Relaxed structures: Pm-3m LuPd(110) on P42/mnm TaO2(100)

5 cells of LuPd(110) on 6 of TaO2(100), with [1-1-2] along [001]; the film is strained by +2.9% and +1.0% in the plane and −1.9% along its normal. The learned potential PET-MAD placed the film on the substrate, for up to three pairs of terminations. DFT then relaxed up to 6 Å on each side of the interface, with the rest of the substrate held and the rest of the film rigid, and the same atoms of each slab alone.

The interface (25 Lu, 60 O, 25 Pd and 30 Ta atoms), relaxed in r2SCAN+rVV10:
140
Lattice="-8.5602 0 0 -2.8534 -9.896 0 0 0 38.4" pbc="T T F"
O -9.983 -9.511 7.651
O -7.13 -9.511 7.651
O -4.277 -9.511 7.651
O -7.13 -4.563 7.651
O -4.277 -4.563 7.651
O -1.423 -4.563 7.651
Ta -8.555 -5.001 8.886
Ta -5.702 -5.001 8.886
Ta -2.848 -5.001 8.886
Ta -8.555 -0.053 8.886
Ta -5.702 -0.053 8.886
Ta -2.848 -0.053 8.886
O -9.984 -6.28 9.579
O -7.131 -6.28 9.579
O -4.277 -6.28 9.579
O -7.131 -1.332 9.579
O -4.277 -1.332 9.579
O -1.424 -1.332 9.579
O -8.565 -8.613 10.237
O -5.711 -8.613 10.237
O -2.858 -8.613 10.237
O -8.565 -3.665 10.237
O -5.711 -3.665 10.237
O -2.858 -3.665 10.237
Ta -9.988 -7.442 11.263
Ta -7.134 -7.442 11.263
Ta -4.281 -7.442 11.263
Ta -7.134 -2.494 11.263
Ta -4.281 -2.494 11.263
Ta -1.427 -2.494 11.263
O -8.564 -6.28 12.232
O -5.711 -6.28 12.232
O -2.858 -6.28 12.232
O -8.564 -1.332 12.232
O -5.711 -1.332 12.232
O -2.858 -1.332 12.232
O -9.989 -8.793 12.684
O -7.136 -8.793 12.684
O -4.283 -8.793 12.684
O -7.136 -3.845 12.684
O -4.283 -3.845 12.684
O -1.429 -3.845 12.684
Ta -8.56 -4.948 13.729
Ta -5.707 -4.948 13.729
Ta -2.853 -4.948 13.729
Ta -5.707 0 13.729
Ta -2.853 0 13.729
Ta 0 0 13.729
O -9.981 -6.064 14.67
O -4.287 -6.055 14.657
O -7.124 -6.028 14.726
O -7.112 -1.09 14.736
O -1.449 -1.118 14.683
O -4.287 -1.04 14.805
O -5.69 -8.481 15.042
O -8.552 -8.407 15.13
O -2.872 -8.483 15.195
O -5.691 -3.56 15.196
O -2.923 -3.582 15.155
O -8.581 -3.518 15.21
Ta -9.959 -7.504 16.185
Ta -4.373 -7.363 16.209
Ta -1.527 -2.475 16.178
Ta -7.069 -2.42 16.239
Ta -6.969 -7.441 16.263
Ta -4.274 -2.467 16.28
O -2.767 -6.166 16.919
O -8.589 -1.512 16.935
O -8.585 -6.348 17.086
O -5.658 -6.037 17.069
O -2.764 -1.176 17.206
O -5.764 -1.422 17.356
O -7.334 -8.957 17.506
O -9.891 -8.793 17.648
O -7.292 -3.834 17.682
O -1.446 -3.8 17.67
O -4.307 -3.775 17.77
O -3.89 -8.265 17.933
Ta -5.496 -9.408 18.138
Ta -2.79 -5.025 18.491
Ta -8.698 -5.103 18.678
Ta -6.001 -4.927 18.677
Ta -5.64 -0.083 18.915
O -6.996 -6.558 19.123
Ta -11.032 -8.904 19.314
O -10.428 -6.665 19.311
O -7.468 -0.852 19.309
O -1.283 -0.164 19.525
O -4.33 -5.396 19.703
O -6.648 -9.322 19.784
Lu -7.133 -7.529 20.962
Lu -7.561 -2.039 21.023
Pd -7.535 -4.726 21.244
Pd -1.748 -3.439 21.34
Pd -4.873 -1.675 21.29
Lu -2.337 -0.453 21.278
Lu -10.286 -6.261 21.359
Lu -4.616 -4.361 21.514
Pd -9.565 -8.863 21.56
Pd -4.343 -7.487 21.729
Lu -8.794 -4.301 23.636
Pd -8.954 -1.453 23.554
Lu -5.749 -0.396 23.617
Lu -2.977 -8.508 23.673
Pd -6.057 -3.292 23.724
Lu -3.088 -2.451 23.729
Pd -5.883 -9.225 23.792
Pd -8.633 -7.259 23.757
Lu -5.922 -6.318 23.783
Pd -3.094 -5.409 23.783
Pd -10.217 -9.325 26.031
Lu -7.363 -8.335 26.031
Pd -4.51 -7.346 26.031
Lu -10.217 -6.356 26.031
Pd -7.363 -5.367 26.031
Lu -4.51 -4.377 26.031
Pd -1.656 -3.387 26.031
Lu -7.363 -2.398 26.031
Pd -4.51 -1.408 26.031
Lu -1.656 -0.419 26.031
Lu -3.085 -8.343 28.339
Lu -5.938 -6.364 28.339
Lu -8.792 -4.385 28.339
Lu -3.085 -2.406 28.339
Lu -5.938 -0.427 28.339
Pd -5.943 -9.331 28.467
Pd -8.797 -7.352 28.467
Pd -3.09 -5.373 28.467
Pd -5.943 -3.394 28.467
Pd -8.797 -1.415 28.467
Pd -10.228 -9.34 30.512
Pd -4.521 -7.36 30.512
Pd -7.374 -5.381 30.512
Pd -1.668 -3.402 30.512
Pd -4.521 -1.423 30.512
Lu -7.371 -8.343 30.748
Lu -10.224 -6.364 30.748
Lu -4.518 -4.385 30.748
Lu -7.371 -2.406 30.748
Lu -1.664 -0.427 30.748

The strained slab of Pm-3m LuPd(110) alone (25 Lu and 25 Pd atoms), relaxed in r2SCAN+rVV10:
50
Lattice="-8.5602 0 0 -2.8534 -9.896 0 0 0 23.04" pbc="T T F"
Lu -7.343 -8.406 6.834
Lu -10.197 -6.427 6.834
Lu -4.49 -4.448 6.834
Lu -7.343 -2.469 6.834
Lu -1.636 -0.489 6.834
Pd -10.198 -9.399 7.059
Pd -4.492 -7.42 7.059
Pd -7.345 -5.441 7.059
Pd -1.638 -3.461 7.059
Pd -4.492 -1.482 7.059
Pd -5.917 -9.396 9.112
Pd -8.77 -7.417 9.112
Pd -3.063 -5.437 9.112
Pd -5.917 -3.458 9.112
Pd -8.77 -1.479 9.112
Lu -3.062 -8.406 9.189
Lu -5.915 -6.427 9.189
Lu -8.768 -4.448 9.189
Lu -3.062 -2.469 9.189
Lu -5.915 -0.49 9.189
Pd -10.195 -9.394 11.519
Lu -7.341 -8.404 11.519
Pd -4.488 -7.415 11.519
Lu -10.195 -6.425 11.519
Pd -7.341 -5.435 11.519
Lu -4.488 -4.446 11.519
Pd -1.634 -3.456 11.519
Lu -7.341 -2.467 11.519
Pd -4.488 -1.477 11.519
Lu -1.634 -0.487 11.519
Lu -3.063 -8.412 13.827
Lu -5.916 -6.433 13.827
Lu -8.77 -4.454 13.827
Lu -3.063 -2.475 13.827
Lu -5.916 -0.495 13.827
Pd -5.921 -9.4 13.954
Pd -8.775 -7.421 13.954
Pd -3.068 -5.442 13.954
Pd -5.921 -3.462 13.954
Pd -8.775 -1.483 13.954
Pd -10.206 -9.408 16
Pd -4.499 -7.429 16
Pd -7.352 -5.45 16
Pd -1.646 -3.471 16
Pd -4.499 -1.492 16
Lu -7.349 -8.412 16.236
Lu -10.202 -6.433 16.236
Lu -4.496 -4.454 16.236
Lu -7.349 -2.474 16.236
Lu -1.642 -0.495 16.236
